Relaxed crystal structures

SmRu2Ge2 (I4/mmm), relaxed in PBE:
{"group": "I4/mmm", "cell": {"a": 4.277, "c": 10.009}, "sites": [["Sm", "2a", 0, 0, 0], ["Ru", "4d", 0, 0.5, 0.25], ["Ge", "4e", 0, 0, 0.3685]]}

SmPtGe (Pnma), relaxed in PBE:
{"group": "Pnma", "cell": {"a": 7.214, "b": 4.434, "c": 7.69}, "sites": [["Sm", "4c", -0.0038, 0.25, 0.7037], ["Pt", "4c", 0.2035, 0.25, 0.0843], ["Ge", "4c", 0.3116, 0.25, 0.4124]]}

SmPtGe (Imm2), relaxed in PBE:
{"group": "Imm2", "cell": {"a": 4.454, "b": 7.269, "c": 7.626}, "sites": [["Sm", "2a", 0, 0, 0.54], ["Sm", "2b", 0, 0.5, 0.4662], ["Ge", "4d", 0, 0.1992, 0.1649], ["Pt", "4d", 0, 0.2872, 0.8324]]}

SmRhGe (Pnma), relaxed in PBE:
{"group": "Pnma", "cell": {"a": 7.115, "b": 4.405, "c": 7.555}, "sites": [["Sm", "4c", -0.0054, 0.25, 0.6928], ["Rh", "4c", 0.1554, 0.25, 0.0714], ["Ge", "4c", 0.2956, 0.25, 0.398]]}

Sm2MgGe2 (P4/mbm), relaxed in PBE:
{"group": "P4/mbm", "cell": {"a": 7.406, "c": 4.333}, "sites": [["Sm", "4h", 0.178, 0.678, 0.5], ["Ge", "4g", 0.3781, 0.8781, 0], ["Mg", "2a", 0, 0, 0]]}

SmScGe (I4/mmm), relaxed in PBE:
{"group": "I4/mmm", "cell": {"a": 4.292, "c": 15.822}, "sites": [["Sm", "4e", 0, 0, 0.3234], ["Sc", "4c", 0, 0.5, 0], ["Ge", "4e", 0, 0, 0.1251]]}

SmAgGe (P-62m), relaxed in PBE:
{"group": "P-62m", "cell": {"a": 7.273, "c": 4.294}, "sites": [["Sm", "3g", 0.5849, 0, 0.5], ["Ag", "3f", 0.2497, 0, 0], ["Ge", "2c", "1/3", "2/3", 0], ["Ge", "1b", 0, 0, 0.5]]}

SmAgGe (P63mc), relaxed in PBE:
{"group": "P6_3mc", "cell": {"a": 4.542, "c": 7.488}, "sites": [["Sm", "2a", 0, 0, 0], ["Ag", "2b", "1/3", "2/3", 0.2791], ["Ge", "2b", "1/3", "2/3", 0.7077]]}

SmIrGe (Pnma), relaxed in PBE:
{"group": "Pnma", "cell": {"a": 7.065, "b": 4.401, "c": 7.613}, "sites": [["Sm", "4c", -0.0034, 0.25, 0.6914], ["Ir", "4c", 0.1616, 0.25, 0.0721], ["Ge", "4c", 0.2986, 0.25, 0.3961]]}

SmZnGe (P63/mmc), relaxed in PBE:
{"group": "P6_3/mmc", "cell": {"a": 4.271, "c": 16.223}, "sites": [["Sm", "2a", 0, 0, 0], ["Sm", "2b", 0, 0, 0.25], ["Zn", "4f", "1/3", "2/3", 0.144], ["Ge", "4f", "1/3", "2/3", 0.6153]]}

Sm2CdGe2 (P4/mbm), relaxed in PBE:
{"group": "P4/mbm", "cell": {"a": 7.436, "c": 4.296}, "sites": [["Sm", "4h", 0.1786, 0.6786, 0.5], ["Ge", "4g", 0.3793, 0.8793, 0], ["Cd", "2a", 0, 0, 0]]}
